Relaxed crystal structures

Ba2WRe2O12 (C2/c), relaxed in PBEsol:
{"group": "C2/c", "cell": {"a": 8.191, "b": 12.371, "c": 12.647, "beta": 109.9}, "sites": [["Ba", "8f", 0.3209, 0.3742, 0.4111], ["W", "4e", 0, 0.1182, 0.25], ["Re", "8f", 0.1697, 0.3681, 0.0794], ["O", "8f", 0.1488, 0.0339, 0.2153], ["O", "8f", 0.1134, 0.1997, 0.3713], ["O", "8f", 0.2759, 0.2968, 0.2009], ["O", "8f", 0.3187, 0.4487, 0.0438], ["O", "8f", 0.009, 0.4445, 0.1036], ["O", "8f", 0.0704, 0.2793, 0.9706]]}

Cs2Ba3Mo3Re2O20 (I41/a), relaxed in r2SCAN:
{"group": "I4_1/a", "origin": 2, "cell": {"a": 5.718, "c": 67.063}, "sites": [["Cs", "8e", 0, 0.25, 0.0266], ["Ba", "4b", 0, 0.25, 0.625], ["Ba", "8e", 0, 0.25, 0.4214], ["Mo", "4a", 0, 0.25, 0.125], ["Mo", "8e", 0, 0.25, 0.3292], ["Re", "8e", 0, 0.25, 0.5295], ["O", "16f", 0.2253, 0.1243, 0.1103], ["O", "16f", 0.218, 0.1246, 0.3141], ["O", "16f", 0.1307, 0.4807, 0.3433], ["O", "16f", 0.2318, 0.1784, 0.5142], ["O", "16f", 0.0793, 0.4894, 0.5438]]}

Tl2Ba3Mo3Re2O20 (I41/a), relaxed in r2SCAN:
{"group": "I4_1/a", "origin": 2, "cell": {"a": 5.667, "c": 64.495}, "sites": [["Tl", "8e", 0, 0.25, 0.0266], ["Ba", "4b", 0, 0.25, 0.625], ["Ba", "8e", 0, 0.25, 0.4237], ["Mo", "4a", 0, 0.25, 0.125], ["Mo", "8e", 0, 0.25, 0.3265], ["Re", "8e", 0, 0.25, 0.5267], ["O", "16f", 0.2286, 0.1258, 0.1097], ["O", "16f", 0.2228, 0.1223, 0.311], ["O", "16f", 0.1286, 0.4801, 0.3415], ["O", "16f", 0.2215, 0.141, 0.5111], ["O", "16f", 0.1124, 0.4782, 0.5418]]}

Cs2Ba3Mo3Re2O20 (I-42d), relaxed in r2SCAN:
{"group": "I-42d", "cell": {"a": 5.704, "c": 67.856}, "sites": [["Cs", "8c", 0, 0, 0.0982], ["Ba", "4b", 0, 0, 0.5], ["Ba", "8c", 0, 0, 0.296], ["Mo", "4a", 0, 0, 0], ["Mo", "8c", 0, 0, 0.2046], ["Re", "8c", 0, 0, 0.4052], ["O", "16e", 0.1251, 0.7739, 0.9854], ["O", "16e", 0.1214, 0.2205, 0.1896], ["O", "16e", 0.7672, 0.1283, 0.2185], ["O", "16e", 0.0543, 0.7626, 0.3902], ["O", "16e", 0.2449, 0.0662, 0.4193]]}

Cs2Ba3Mo3Re2O20 (Cc), relaxed in r2SCAN:
{"group": "Cc", "cell": {"a": 8.048, "b": 8.048, "c": 33.958, "beta": 96.55}, "sites": [["Cs", "4a", 0, 0.1306, 0], ["Cs", "4a", 0.1603, 0.1579, 0.3948], ["Ba", "4a", 0.0667, 0.3706, 0.6974], ["Ba", "4a", 0.2718, 0.3825, 0.1043], ["Ba", "4a", 0.3586, 0.1201, 0.7906], ["Mo", "4a", 0.0666, 0.1304, 0.1974], ["Mo", "4a", 0.2714, 0.1188, 0.6063], ["Mo", "4a", 0.359, 0.3786, 0.2886], ["Re", "4a", 0.1419, 0.3475, 0.8898], ["Re", "4a", 0.4972, 0.1468, 0.005], ["O", "4a", 0.0294, 0.306, 0.2267], ["O", "4a", 0.0418, 0.1859, 0.9108], ["O", "4a", 0.0431, 0.0741, 0.8196], ["O", "4a", 0.0796, 0.4777, 0.0321], ["O", "4a", 0.1049, 0.1732, 0.6344], ["O", "4a", 0.131, 0.0454, 0.7268], ["O", "4a", 0.1487, 0.2428, 0.4841], ["O", "4a", 0.1995, 0.3262, 0.3176], ["O", "4a", 0.2048, 0.0547, 0.0772], ["O", "4a", 0.2285, 0.1813, 0.1682], ["O", "4a", 0.2329, 0.4713, 0.9278], ["O", "4a", 0.2955, 0.4387, 0.7609], ["O", "4a", 0.2977, 0.2782, 0.8626], ["O", "4a", 0.3035, 0.2879, 0.5752], ["O", "4a", 0.355, 0.0744, 0.9671], ["O", "4a", 0.3769, 0.4203, 0.6679], ["O", "4a", 0.3975, 0.2841, 0.0338], ["O", "4a", 0.4, 0.1985, 0.2605], ["O", "4a", 0.4675, 0.0685, 0.6339], ["O", "4a", 0.4905, 0.039, 0.3611]]}
